Relaxed point defects in MgSiGa2N4 (Pmn21)

Each is one defect in a periodic cell, named by the atoms that it adds and removes. Nearby atoms may have rearranged, and its site needn't be the most stable one. Unless it was free, the lattice is the bulk crystal's, which may come from another functional.

One interstitial N atom (Ga16Mg8N33Si8, charge +3), loosely relaxed in r2SCAN:
65
Lattice="6.4034 5.3871 -5.0908 6.4034 -5.3871 -5.0908 -6.4034 5.3871 -5.0908" pbc="T T T"
N 6.406 4.673 -13.196
Ga 4.789 3.701 -12.698
Ga 8.021 3.696 -12.699
N 6.405 1.095 -10.938
N 1.809 3.608 -10.784
N 4.631 3.644 -10.765
N 8.182 3.643 -10.766
N 1.781 9.032 -10.779
N 3.213 0.734 -10.65
N 9.6 0.739 -10.65
N 3.191 6.123 -10.631
Ga 1.622 1.768 -10.185
Si 3.207 4.437 -10.163
Mg 6.407 4.529 -10.198
Ga 1.62 7.2 -10.185
Ga 4.752 1.814 -10.143
Ga 8.057 1.813 -10.144
N 0.038 4.027 -8.68
N 3.213 -1.061 -8.433
N 9.599 -1.057 -8.433
N 3.223 4.344 -8.415
N -1.448 1.703 -8.217
N 1.462 1.695 -8.215
N 4.973 1.793 -8.219
N 7.841 1.793 -8.218
N -0.033 5.031 -8.162
N -1.446 7.226 -8.217
N 1.447 7.214 -8.217
N 6.406 4.684 -8.117
N 6.406 -0.721 -8.015
Ga 4.772 -1.831 -7.664
Ga 8.04 -1.829 -7.665
Mg 3.276 0.791 -7.636
Mg 9.54 0.794 -7.638
Si 0.004 0.94 -7.575
Si 6.407 1.025 -7.628
Ga 4.869 3.645 -7.62
Ga 7.944 3.646 -7.621
Mg -3.19 6.256 -7.643
Mg 3.198 6.257 -7.642
Ga -2.005 3.312 -7.481
Ga 2.01 3.312 -7.484
Si -0.001 6.759 -7.508
N 6.408 -4.316 -5.855
N 0.003 1.064 -5.853
N 6.407 1.118 -5.878
N 4.6 -1.779 -5.694
Mg 6.404 -0.881 -5.75
N -1.764 3.623 -5.659
N 1.771 3.623 -5.661
N 4.624 3.647 -5.688
N 3.22 0.737 -5.539
Ga 4.791 -3.616 -5.095
Si 3.203 -0.95 -5.073
Ga 4.79 1.815 -5.095
Si -3.215 4.45 -5.071
Mg 0.004 4.536 -5.06
Si 3.218 4.454 -5.07
Mg 6.405 4.537 -5.109
Ga -1.6 1.742 -5.041
Ga 1.607 1.743 -5.041
N 3.187 -1.044 -3.324
N -1.427 1.743 -3.121
N 1.436 1.744 -3.121
Si 0.005 0.964 -2.503

One interstitial N atom (Ga16Mg8N33Si8, charge -1), loosely relaxed in r2SCAN:
65
Lattice="6.4034 5.3871 -5.0908 6.4034 -5.3871 -5.0908 -6.4034 5.3871 -5.0908" pbc="T T T"
N 6.378 4.679 -13.198
Ga 4.793 3.668 -12.719
Ga 8.046 3.818 -12.688
N 6.412 1.112 -10.984
N 1.804 3.596 -10.802
N 4.637 3.658 -10.782
N 1.783 9.045 -10.776
N 3.222 0.745 -10.695
N 9.592 0.735 -10.697
N 8.18 3.693 -10.74
N 3.174 6.114 -10.605
Ga 1.615 1.77 -10.156
Ga 4.791 1.809 -10.19
Ga 8.038 1.819 -10.189
Mg 6.395 4.553 -10.198
Si 3.193 4.412 -10.148
Ga 1.587 7.191 -10.126
N 9.581 -1.051 -8.442
N 3.267 -0.973 -8.429
N 3.26 4.24 -8.423
N 0.64 5.242 -8.388
N 5.015 1.777 -8.252
N -0.048 3.917 -8.276
N -1.497 1.648 -8.217
N 1.499 1.589 -8.218
N 7.849 1.781 -8.24
N -1.419 7.222 -8.219
N 1.493 7.467 -8.207
N 6.418 -0.723 -8.139
N 6.415 4.67 -8.109
Mg 3.061 6.192 -7.725
Ga 4.813 -1.786 -7.638
Ga 7.991 -1.79 -7.64
Mg 9.561 0.822 -7.622
Mg 3.289 0.878 -7.632
Si -0.014 0.959 -7.624
Si 6.423 0.97 -7.645
Ga -1.696 3.486 -7.591
Ga 1.661 3.467 -7.628
Ga 4.855 3.608 -7.622
Ga 7.994 3.627 -7.621
Si 0.104 6.619 -7.63
N 6.399 -4.319 -5.871
N -0.009 1.079 -5.875
N 6.406 1.097 -5.915
N 4.617 -1.749 -5.701
N -1.791 3.615 -5.653
N 1.786 3.62 -5.691
N 4.641 3.645 -5.678
N 3.226 0.756 -5.536
Mg 0.004 4.545 -5.186
Ga 4.785 -3.595 -5.076
Si 3.222 -0.935 -5.058
Mg 6.44 -0.854 -5.129
Ga -1.625 1.772 -5.055
Ga 1.608 1.783 -5.078
Ga 4.821 1.804 -5.071
Si 3.201 4.445 -5.092
Si -3.195 4.46 -5.072
Mg 6.412 4.544 -5.099
N 3.196 -1.041 -3.319
N -1.456 1.74 -3.115
N 1.415 1.756 -3.137
Mg 3.227 0.88 -2.589
Si -0.014 0.962 -2.519

One interstitial N atom (Ga16Mg8N33Si8, charge -3), loosely relaxed in r2SCAN:
65
Lattice="6.4034 5.3871 -5.0908 6.4034 -5.3871 -5.0908 -6.4034 5.3871 -5.0908" pbc="T T T"
N 6.37 4.748 -13.207
Ga 4.781 3.651 -12.699
Ga 7.958 3.736 -12.656
N 1.832 3.469 -10.952
N 6.386 1.127 -10.919
N 4.6 3.651 -10.786
N 3.334 6.139 -10.804
N 3.198 0.684 -10.652
N 9.605 0.74 -10.72
N 8.172 3.689 -10.723
N 1.768 8.951 -10.726
Ga 1.607 1.76 -10.215
Ga 4.76 1.838 -10.162
Ga 8.015 1.811 -10.202
Mg 6.353 4.548 -10.198
Mg 0.029 9.889 -10.172
Mg 0.107 4.54 -10.1
Si 3.065 4.485 -10.054
Ga 1.617 6.964 -10.054
N 1.723 5.208 -9.162
N 9.601 -1.05 -8.496
N 3.19 -0.994 -8.373
N 3.526 4.072 -8.369
N -1.455 1.803 -8.267
N 1.395 1.836 -8.267
N 6.425 -0.777 -8.2
N 5.029 1.669 -8.248
N 7.854 1.738 -8.245
N -1.476 7.194 -8.219
N 6.484 4.633 -8.106
N 1.321 7.37 -8.095
Ga 1.616 3.79 -7.786
N -0.262 4.686 -7.84
Mg 3.079 6.113 -7.798
Ga 8.008 -1.821 -7.716
Mg 9.622 0.837 -7.713
Si 6.433 0.89 -7.654
Mg 3.198 0.964 -7.689
Ga 4.816 -1.775 -7.638
Si -0.021 1.035 -7.649
Ga 5.006 3.486 -7.564
Ga 8.019 3.565 -7.581
Si -0.044 6.397 -7.576
Ga -1.711 3.594 -7.548
N 6.388 -4.373 -5.897
N 0.018 1.092 -5.905
N 6.368 1.057 -5.939
N 1.802 3.65 -5.753
N 4.648 -1.729 -5.672
N 3.213 0.748 -5.583
N -1.82 3.591 -5.597
N 4.685 3.614 -5.644
Mg -0.018 4.542 -5.275
Ga 4.789 -3.594 -5.131
Si 3.209 -0.928 -5.061
Ga -1.611 1.756 -5.08
Ga 1.621 1.812 -5.146
Ga 4.817 1.768 -5.069
Si 3.224 4.433 -5.139
Si -3.233 4.399 -5.027
N 3.161 -1.041 -3.322
N 1.402 1.722 -3.21
N -1.457 1.727 -3.121
Mg 3.184 0.869 -2.558
Si -0.008 0.927 -2.549

One interstitial N atom (Ga16Mg8N33Si8, charge +2, atomic moments summing to 0.7 μB), loosely relaxed in r2SCAN:
65
Lattice="6.4034 5.3871 -5.0908 6.4034 -5.3871 -5.0908 -6.4034 5.3871 -5.0908" pbc="T T T"
N 6.411 4.681 -13.209
Ga 4.822 3.651 -12.711
Ga 8.023 3.71 -12.714
N 6.42 1.078 -10.931
N 1.8 3.616 -10.778
N 4.64 3.633 -10.774
N 8.167 3.636 -10.775
N 1.779 9.027 -10.781
N 3.211 0.74 -10.665
N 9.602 0.715 -10.66
N 3.199 6.115 -10.639
Ga 1.616 1.783 -10.178
Ga 4.77 1.8 -10.16
Si 3.212 4.426 -10.167
Mg 6.4 4.531 -10.201
Ga 1.629 7.191 -10.181
Ga 8.062 1.798 -10.149
N -0.513 4.362 -8.595
N 9.616 -1.082 -8.425
N 3.216 -1.022 -8.446
N 3.251 4.336 -8.421
N -1.475 1.682 -8.224
N 1.424 1.761 -8.22
N 4.981 1.775 -8.226
N 7.839 1.769 -8.22
N -1.389 7.17 -8.21
N 1.492 7.256 -8.218
N 6.395 4.675 -8.113
N 6.408 -0.736 -8.021
N 0.388 4.878 -7.975
Ga 4.769 -1.816 -7.676
Mg 3.235 0.849 -7.651
Mg 3.219 6.256 -7.657
Ga 8.043 -1.829 -7.646
Mg 9.551 0.78 -7.64
Si -0.004 0.957 -7.598
Si 6.407 0.995 -7.622
Ga 4.855 3.62 -7.617
Ga 7.926 3.621 -7.619
Ga -1.956 3.353 -7.543
Ga 1.863 3.457 -7.527
Si 0.074 6.652 -7.529
N 6.407 -4.316 -5.868
N 0.002 1.063 -5.867
N 6.417 1.096 -5.874
N 4.563 -1.805 -5.734
N -1.769 3.626 -5.686
N 4.635 3.623 -5.678
Mg 6.383 -0.905 -5.637
N 1.782 3.609 -5.642
N 3.218 0.729 -5.55
Ga 4.785 -3.629 -5.099
Si 3.186 -0.96 -5.088
Ga 1.613 1.746 -5.056
Ga -1.602 1.751 -5.063
Ga 4.806 1.785 -5.076
Si 3.223 4.429 -5.064
Si -3.211 4.454 -5.086
Mg 0.009 4.522 -5.059
Mg 6.406 4.537 -5.115
N 3.129 -1.063 -3.339
N 1.441 1.74 -3.127
N -1.418 1.751 -3.141
Mg 3.226 0.857 -2.571
Si 0.007 0.963 -2.516

One interstitial N atom (Ga16Mg8N33Si8, charge -2, atomic moments summing to 0.8 μB), loosely relaxed in r2SCAN:
65
Lattice="6.4034 5.3871 -5.0908 6.4034 -5.3871 -5.0908 -6.4034 5.3871 -5.0908" pbc="T T T"
N 6.368 4.739 -13.215
Ga 4.784 3.65 -12.727
Ga 7.956 3.721 -12.676
N 6.385 1.119 -10.925
N 1.818 3.497 -10.945
N 4.61 3.647 -10.816
N 3.302 6.136 -10.786
N 9.605 0.735 -10.717
N 8.176 3.674 -10.743
N 1.773 8.973 -10.738
N 3.203 0.703 -10.646
Ga 1.607 1.766 -10.214
Ga 4.768 1.838 -10.154
Ga 8.013 1.807 -10.195
Mg 6.364 4.544 -10.211
Mg 0.026 9.902 -10.18
Mg 0.126 4.508 -10.077
Si 3.108 4.451 -10.129
Ga 1.653 7.036 -10.073
N 1.834 5.133 -9.017
N 9.592 -1.045 -8.492
N 3.191 -1.005 -8.381
N 3.49 4.031 -8.448
N -1.458 1.803 -8.261
N 1.389 1.82 -8.264
N 6.414 -0.762 -8.184
N 5.031 1.703 -8.215
N 7.85 1.746 -8.238
N -1.487 7.198 -8.225
N 6.465 4.645 -8.114
N 1.308 7.345 -8.138
N -0.267 4.701 -7.91
Mg 3.097 6.163 -7.755
Ga 7.998 -1.814 -7.717
Mg 9.617 0.845 -7.713
Mg 3.198 0.948 -7.691
Ga 1.558 3.72 -7.723
Ga 4.812 -1.773 -7.628
Si 6.441 0.899 -7.629
Si -0.031 1.022 -7.648
Ga 4.99 3.526 -7.558
Ga -1.718 3.604 -7.565
Ga 8.011 3.578 -7.594
Si -0.068 6.402 -7.578
N 6.391 -4.361 -5.9
N 6.421 1.021 -5.888
N 0.01 1.087 -5.905
N 4.654 -1.732 -5.668
N 1.794 3.645 -5.746
N 4.675 3.612 -5.652
N 3.217 0.744 -5.59
N -1.813 3.601 -5.616
Mg -0.02 4.545 -5.23
Ga 4.791 -3.594 -5.124
Si 3.21 -0.934 -5.069
Ga -1.611 1.763 -5.086
Ga 1.621 1.797 -5.141
Ga 4.825 1.756 -5.072
Si 3.218 4.432 -5.131
Si -3.224 4.414 -5.034
N 3.149 -1.035 -3.33
N 1.4 1.733 -3.207
N -1.461 1.733 -3.127
Si -0.01 0.941 -2.552
Mg 3.18 0.873 -2.561

One interstitial Mg atom (Ga16Mg9N32Si8, charge +2), loosely relaxed in r2SCAN:
65
Lattice="6.4034 5.3871 -5.0908 6.4034 -5.3871 -5.0908 -6.4034 5.3871 -5.0908" pbc="T T T"
N 6.411 4.653 -13.211
Ga 4.85 3.603 -12.726
Ga 7.98 3.608 -12.698
N 6.421 1.024 -10.904
N 4.719 3.595 -10.771
N 8.137 3.611 -10.753
N 1.771 9.163 -10.826
N 1.807 3.68 -10.72
N 9.607 0.7 -10.602
N 3.233 0.785 -10.628
N 3.179 6.112 -10.611
Ga 1.648 7.419 -10.268
Si 3.349 4.38 -10.205
Mg 6.423 4.549 -10.176
Ga 1.627 1.796 -10.129
Ga 4.831 1.765 -10.118
Ga 8.027 1.771 -10.133
Mg 1.446 5.32 -9.292
N 3.164 -1.06 -8.443
N 9.632 -1.057 -8.376
N 3.165 4.356 -8.423
N 1.443 1.736 -8.193
N -1.414 1.76 -8.194
N 4.994 1.771 -8.167
N 7.844 1.773 -8.18
N -1.426 7.144 -8.187
N 1.435 7.106 -8.237
N 0.028 4.655 -8.085
N 6.383 4.679 -8.089
N 6.389 -0.751 -7.972
Ga 4.725 -1.83 -7.693
Ga 7.99 3.654 -7.677
Ga 8.049 -1.805 -7.627
Mg 3.217 0.841 -7.643
Si 0.008 0.942 -7.599
Mg 9.618 0.863 -7.647
Si 6.426 0.98 -7.576
Ga -1.58 3.608 -7.63
Ga 4.811 3.621 -7.588
Mg -3.188 6.236 -7.636
Mg 3.287 6.288 -7.55
Ga 1.597 3.5 -7.489
Si -0.043 6.355 -7.533
N 6.41 -4.257 -5.862
N 0.012 1.058 -5.861
N 6.485 1.02 -5.794
N 4.487 -1.865 -5.749
Mg 6.232 -1.043 -5.675
N -1.776 3.64 -5.671
N 3.226 0.708 -5.558
N 1.781 3.598 -5.593
N 4.638 3.605 -5.647
Si 3.171 -0.977 -5.076
Ga -1.595 1.784 -5.085
Si -3.183 4.491 -5.083
Mg 6.383 4.595 -5.123
Ga 4.778 -3.631 -5.034
Ga 1.633 1.739 -5.042
Ga 4.812 1.751 -5.042
Si 3.217 4.409 -5.025
Mg 0.005 4.501 -5.039
N 3.217 -1.058 -3.339
N -1.407 1.753 -3.154
N 1.452 1.752 -3.102
Si 0.012 0.978 -2.51

One interstitial Ga atom (Ga17Mg8N32Si8, charge +3), loosely relaxed in r2SCAN:
65
Lattice="6.4034 5.3871 -5.0908 6.4034 -5.3871 -5.0908 -6.4034 5.3871 -5.0908" pbc="T T T"
N 6.408 4.648 -13.226
Ga 4.847 3.607 -12.729
Ga 7.977 3.622 -12.719
N 6.41 1.045 -10.893
N 4.699 3.607 -10.777
N 8.134 3.608 -10.78
N 1.765 9.159 -10.845
N 1.787 3.716 -10.719
N 9.604 0.699 -10.615
N 3.222 0.8 -10.642
N 3.19 6.126 -10.645
Ga 1.674 7.408 -10.308
Si 3.344 4.412 -10.214
Mg 6.419 4.548 -10.197
Ga 1.614 1.794 -10.137
Ga 4.814 1.783 -10.12
Ga 8.032 1.776 -10.143
Ga 1.332 5.271 -9.32
N 3.147 -1.059 -8.475
N 9.639 -1.052 -8.385
N 3.129 4.373 -8.442
N 1.432 7.054 -8.266
N 1.444 1.737 -8.208
N -1.409 1.76 -8.218
N 4.988 1.78 -8.168
N 7.843 1.776 -8.19
N -1.427 7.145 -8.192
N 6.378 4.684 -8.11
N 6.377 -0.751 -7.995
N 0.056 4.666 -8.035
Ga 4.686 -1.848 -7.735
Ga 8.051 -1.8 -7.687
Mg 3.217 0.836 -7.655
Mg 9.623 0.869 -7.682
Ga -1.601 3.593 -7.658
Ga 7.986 3.661 -7.697
Si 0.008 0.941 -7.616
Si 6.426 0.985 -7.607
Ga 4.826 3.626 -7.589
Mg 3.282 6.282 -7.564
Ga 1.62 3.468 -7.46
Si -0.056 6.38 -7.508
N 6.408 -4.249 -5.88
Mg 6.22 -1.067 -5.856
N 0.015 1.059 -5.88
N 4.481 -1.869 -5.779
N 6.487 1.001 -5.796
N 4.637 3.602 -5.658
N -1.778 3.654 -5.703
N 3.226 0.708 -5.573
N 1.782 3.596 -5.581
Ga 4.776 -3.629 -5.055
Si 3.171 -0.978 -5.101
Ga -1.576 1.801 -5.108
Si -3.191 4.501 -5.113
Mg 0 4.51 -5.062
Mg 6.381 4.598 -5.136
Ga 1.634 1.729 -5.049
Ga 4.802 1.749 -5.045
Si 3.222 4.412 -5.034
N 3.214 -1.056 -3.363
N -1.414 1.747 -3.18
N 1.45 1.754 -3.111
Mg 3.211 0.85 -2.559
Si 0.007 0.98 -2.526

One interstitial Ga atom (Ga17Mg8N32Si8, charge +1), loosely relaxed in r2SCAN:
65
Lattice="6.4034 5.3871 -5.0908 6.4034 -5.3871 -5.0908 -6.4034 5.3871 -5.0908" pbc="T T T"
N 6.412 4.655 -13.196
Ga 4.831 3.61 -12.681
Ga 7.995 3.627 -12.637
N 3.419 6.022 -11.025
N 1.781 3.607 -10.774
Ga 1.712 7.086 -10.84
N 1.767 8.993 -10.845
N 3.144 0.686 -10.686
N 6.246 0.941 -10.717
N 4.65 3.562 -10.747
N 8.152 3.69 -10.675
N 9.656 0.721 -10.379
Si 3.244 4.435 -10.292
Ga 1.606 1.758 -10.181
Ga 7.965 1.784 -10.24
Mg 6.374 4.547 -10.201
Ga 4.658 1.748 -10.112
Ga 1.629 5.91 -8.918
N 3.158 4.488 -8.46
N 9.607 -1.19 -8.404
N 3.163 -1.086 -8.433
N 1.469 1.747 -8.23
N -1.332 1.818 -8.229
N 4.865 1.796 -8.224
N 7.787 1.769 -8.199
N -1.366 7.155 -8.174
N 6.377 -0.757 -8.113
N 0.052 4.723 -8.065
N 6.369 4.673 -8.128
Mg 9.672 0.823 -7.993
Ga 4.785 -1.792 -7.663
Si 6.302 0.955 -7.713
Ga 7.978 3.664 -7.714
Ga 7.977 -1.797 -7.622
Mg 3.191 0.815 -7.609
Si 0.038 0.959 -7.607
Ga 1.617 3.537 -7.582
Ga -1.591 3.607 -7.597
Ga 4.803 3.622 -7.625
N 1.497 7.093 -7.452
Mg 3.442 6.296 -7.285
Si -0.103 6.355 -7.317
N 6.285 1.042 -6.009
N 6.399 -4.342 -5.89
N 0.051 1.066 -5.876
N 4.591 -1.783 -5.711
N -1.792 3.595 -5.671
N 1.797 3.617 -5.673
N 4.637 3.63 -5.681
N 3.23 0.737 -5.521
Mg 6.352 -0.863 -5.248
Ga -1.603 1.737 -5.137
Ga 1.639 1.76 -5.061
Ga 4.824 1.784 -5.06
Si -3.23 4.393 -5.091
Mg -0.013 4.411 -5.058
Mg 6.423 4.501 -5.119
Ga 4.875 -3.566 -5.032
Si 3.205 -0.947 -5.047
Si 3.22 4.374 -5.02
N 3.24 -1.048 -3.316
N -1.42 1.757 -3.169
N 1.424 1.752 -3.132
Mg 3.207 0.88 -2.585
Si 0.004 0.961 -2.544

One interstitial Ga atom (Ga17Mg8N32Si8, charge +2, atomic moments summing to 0.8 μB), loosely relaxed in r2SCAN:
65
Lattice="6.4034 5.3871 -5.0908 6.4034 -5.3871 -5.0908 -6.4034 5.3871 -5.0908" pbc="T T T"
N 6.41 4.649 -13.223
Ga 4.835 3.626 -12.717
Ga 7.977 3.62 -12.711
N 6.392 1.128 -10.837
N 1.839 3.584 -10.849
N 4.671 3.638 -10.772
N 8.178 3.637 -10.778
N 1.772 9.076 -10.812
N 3.214 0.739 -10.652
N 3.236 6.134 -10.702
N 9.607 0.727 -10.63
Ga 1.65 7.274 -10.304
Ga 1.62 1.769 -10.178
Si 3.265 4.432 -10.243
Mg 6.421 4.532 -10.202
Ga 4.753 1.813 -10.134
Ga 8.049 1.815 -10.147
Ga 1.22 5.179 -9.115
N 3.156 -1.071 -8.45
N 9.647 -1.034 -8.407
N 3.118 4.36 -8.442
N 1.447 1.727 -8.227
N -1.4 1.765 -8.232
N 4.943 1.799 -8.219
N 7.843 1.794 -8.222
N 1.404 7.08 -8.206
N -1.437 7.155 -8.186
N 6.388 4.669 -8.116
N 6.392 -0.722 -8.045
N 0.02 4.663 -7.763
Ga 4.722 -1.839 -7.734
Ga 8.065 -1.823 -7.736
Mg 3.219 0.824 -7.658
Mg 9.621 0.883 -7.7
Si 6.395 1.034 -7.671
Ga 7.997 3.651 -7.667
Si 0.008 0.939 -7.621
Ga -1.613 3.577 -7.611
Ga 4.818 3.629 -7.607
Mg 3.268 6.284 -7.585
Ga 1.656 3.418 -7.416
Si -0.078 6.427 -7.435
N 6.407 -4.304 -5.882
Mg 6.329 -0.943 -5.909
N 0.027 1.053 -5.886
N 6.394 1.138 -5.922
N 4.572 -1.812 -5.758
N -1.78 3.623 -5.665
N 4.634 3.631 -5.676
N 3.234 0.719 -5.571
N 1.802 3.587 -5.557
Ga 4.804 -3.605 -5.074
Si 3.215 -0.963 -5.091
Ga 1.636 1.709 -5.052
Ga -1.578 1.774 -5.112
Ga 4.795 1.782 -5.06
Si -3.198 4.447 -5.092
Mg -0.001 4.537 -5.128
Mg 6.398 4.552 -5.134
Si 3.234 4.437 -5.044
N 3.228 -1.06 -3.35
N -1.413 1.74 -3.171
N 1.442 1.727 -3.134
Mg 3.208 0.843 -2.558
Si 0.006 0.96 -2.527

One interstitial Si atom (Ga16Mg8N32Si9, charge +4), loosely relaxed in r2SCAN:
65
Lattice="6.4034 5.3871 -5.0908 6.4034 -5.3871 -5.0908 -6.4034 5.3871 -5.0908" pbc="T T T"
N 6.413 4.621 -13.23
Ga 4.841 3.59 -12.759
Ga 8.014 3.655 -12.732
N 6.413 1.005 -10.964
N 4.708 3.58 -10.802
N 8.143 3.585 -10.804
N 1.764 9.141 -10.843
N 3.209 0.785 -10.653
N 1.762 3.753 -10.652
N 9.595 0.711 -10.57
N 3.118 6.093 -10.58
Ga 1.567 7.375 -10.399
Si 3.348 4.372 -10.285
Ga 4.813 1.747 -10.162
Mg 6.423 4.532 -10.209
Ga 1.603 1.78 -10.143
Ga 8.009 1.767 -10.148
Si 1.661 5.316 -9.077
N 3.189 -1.087 -8.478
N 9.614 -1.071 -8.372
N 3.082 4.438 -8.445
N 0.188 4.699 -8.277
N 1.487 6.941 -8.333
N -1.413 1.739 -8.206
N 1.44 1.698 -8.213
N 4.96 1.803 -8.219
N 7.818 1.791 -8.2
N -1.417 7.134 -8.234
N 6.375 4.697 -8.122
N 6.38 -0.717 -8.027
Ga 4.771 -1.797 -7.679
Mg 3.223 0.818 -7.674
Mg 9.59 0.861 -7.706
Ga -1.64 3.551 -7.66
Ga 7.981 3.669 -7.7
Ga 7.991 -1.767 -7.641
Si 0.003 0.914 -7.604
Si 6.389 0.994 -7.625
Ga 4.853 3.625 -7.589
Si -0.056 6.36 -7.577
Mg 3.379 6.368 -7.461
Ga 1.616 3.388 -7.444
N 6.401 -4.266 -5.872
N -0.01 1.048 -5.87
N 6.401 1.068 -5.859
N 4.515 -1.849 -5.749
N -1.768 3.649 -5.731
N 4.606 3.624 -5.673
N 3.191 0.707 -5.586
N 1.757 3.596 -5.593
Mg 6.211 -0.939 -5.488
Si 3.169 -0.979 -5.111
Ga -1.592 1.804 -5.081
Ga 4.754 1.769 -5.083
Si -3.191 4.483 -5.118
Mg 6.375 4.589 -5.141
Ga 4.787 -3.624 -5.042
Ga 1.61 1.727 -5.028
Si 3.195 4.416 -5.024
Mg -0.008 4.503 -5.044
N 3.216 -1.05 -3.37
N -1.386 1.788 -3.169
N 1.454 1.777 -3.089
Mg 3.209 0.86 -2.566
Si 0.017 0.993 -2.52

One interstitial Si atom (Ga16Mg8N32Si9, charge +3, atomic moments summing to 0.7 μB), loosely relaxed in r2SCAN:
65
Lattice="6.4034 5.3871 -5.0908 6.4034 -5.3871 -5.0908 -6.4034 5.3871 -5.0908" pbc="T T T"
N 6.408 4.612 -13.223
Ga 4.81 3.621 -12.716
Ga 8.006 3.626 -12.727
N 6.372 1.065 -10.886
N 1.797 3.586 -10.811
N 4.649 3.624 -10.761
N 8.171 3.609 -10.795
N 1.776 9.061 -10.819
N 3.208 0.725 -10.666
N 3.243 6.135 -10.736
N 9.599 0.738 -10.563
Ga 1.632 7.231 -10.45
Si 3.227 4.431 -10.312
Ga 1.615 1.747 -10.197
Ga 4.74 1.789 -10.151
Mg 6.411 4.525 -10.219
Ga 8.008 1.797 -10.14
Si 1.534 5.365 -8.846
N 3.191 -1.11 -8.465
N 9.615 -1.059 -8.399
N 3.027 4.479 -8.442
N 1.457 1.686 -8.245
N -1.378 1.758 -8.227
N 4.921 1.812 -8.231
N 7.811 1.794 -8.21
N 1.447 7.001 -8.187
N -1.449 7.163 -8.213
N 0.102 4.701 -8.08
N 6.375 4.676 -8.134
N 6.389 -0.705 -8.045
Mg 9.616 0.882 -7.761
Ga 4.794 -1.793 -7.679
Ga 8.01 -1.8 -7.68
Mg 3.224 0.791 -7.67
Si 6.365 1.017 -7.652
Ga 7.986 3.656 -7.678
Si 0.017 0.908 -7.623
Ga -1.612 3.568 -7.644
Ga 4.832 3.633 -7.605
Si -0.122 6.412 -7.48
Ga 1.618 3.347 -7.426
Mg 3.395 6.402 -7.448
N 6.399 -4.329 -5.888
N 0.03 1.044 -5.893
N 6.354 1.132 -5.914
N 4.588 -1.811 -5.732
N -1.752 3.637 -5.715
N 4.598 3.641 -5.69
N 3.211 0.712 -5.579
N 1.763 3.597 -5.586
Mg 6.343 -0.887 -5.55
Ga 4.829 -3.605 -5.054
Si 3.204 -0.974 -5.103
Ga -1.568 1.786 -5.122
Ga 4.76 1.791 -5.082
Si -3.188 4.433 -5.11
Mg -0.012 4.524 -5.055
Mg 6.393 4.531 -5.138
Ga 1.623 1.711 -5.038
Si 3.202 4.433 -5.035
N 3.225 -1.064 -3.361
N -1.376 1.783 -3.187
N 1.448 1.743 -3.122
Mg 3.197 0.844 -2.567
Si 0.016 0.968 -2.536

N in place of one Mg atom (Ga16Mg7N33Si8, charge +1), loosely relaxed in r2SCAN:
64
Lattice="6.4034 5.3871 -5.0908 6.4034 -5.3871 -5.0908 -6.4034 5.3871 -5.0908" pbc="T T T"
N 6.406 4.683 -13.218
Ga 4.809 3.652 -12.708
Ga 8.003 3.652 -12.707
N 6.406 0.985 -11.026
N 1.917 3.584 -10.812
N 4.687 3.605 -10.752
N 8.124 3.605 -10.751
N 1.767 8.969 -10.773
N 3.238 6.11 -10.678
N 3.195 0.725 -10.645
N 9.618 0.724 -10.644
Ga 4.808 1.745 -10.166
Ga 8.006 1.745 -10.166
Ga 1.593 1.807 -10.195
Si 3.26 4.426 -10.175
Mg 6.405 4.557 -10.191
Ga 1.696 7.145 -10.123
N 0.003 4.823 -10.011
N 0.002 4.854 -8.543
N 3.216 -1.069 -8.447
N 9.596 -1.07 -8.447
N 3.24 4.35 -8.431
N 1.421 1.782 -8.25
N 5.009 1.715 -8.153
N 7.802 1.714 -8.153
N -1.416 1.782 -8.25
N -1.457 7.197 -8.208
N 1.463 7.198 -8.207
N 6.406 -0.789 -8.113
N 6.406 4.652 -8.104
Mg 3.193 0.847 -7.688
Mg 9.618 0.847 -7.688
Ga -1.639 3.601 -7.715
Ga 1.645 3.602 -7.714
Si 0.003 6.469 -7.672
Ga 4.811 -1.794 -7.601
Ga 8 -1.794 -7.601
Si 6.405 0.836 -7.585
Si 0.003 0.977 -7.633
Ga 4.834 3.592 -7.625
Ga 7.977 3.592 -7.625
Mg 3.23 6.265 -7.641
N 6.406 -4.326 -5.896
N 0.003 1.067 -5.896
N -1.756 3.648 -5.756
N 1.761 3.648 -5.756
N 4.49 -1.804 -5.722
N 4.64 3.582 -5.682
N 3.17 0.722 -5.587
N 6.407 0.769 -5.613
Ga 4.816 -3.58 -5.104
Si 3.149 -0.961 -5.084
Ga -1.59 1.799 -5.105
Ga 1.595 1.799 -5.104
Si -3.2 4.422 -5.095
Si 3.204 4.422 -5.094
Mg 0.003 4.496 -5.094
Mg 6.406 4.536 -5.128
Ga 4.712 1.758 -5.033
N 3.168 -1.037 -3.34
N -1.419 1.764 -3.161
N 1.424 1.764 -3.16
Mg 3.179 0.877 -2.55
Si 0.002 0.962 -2.546
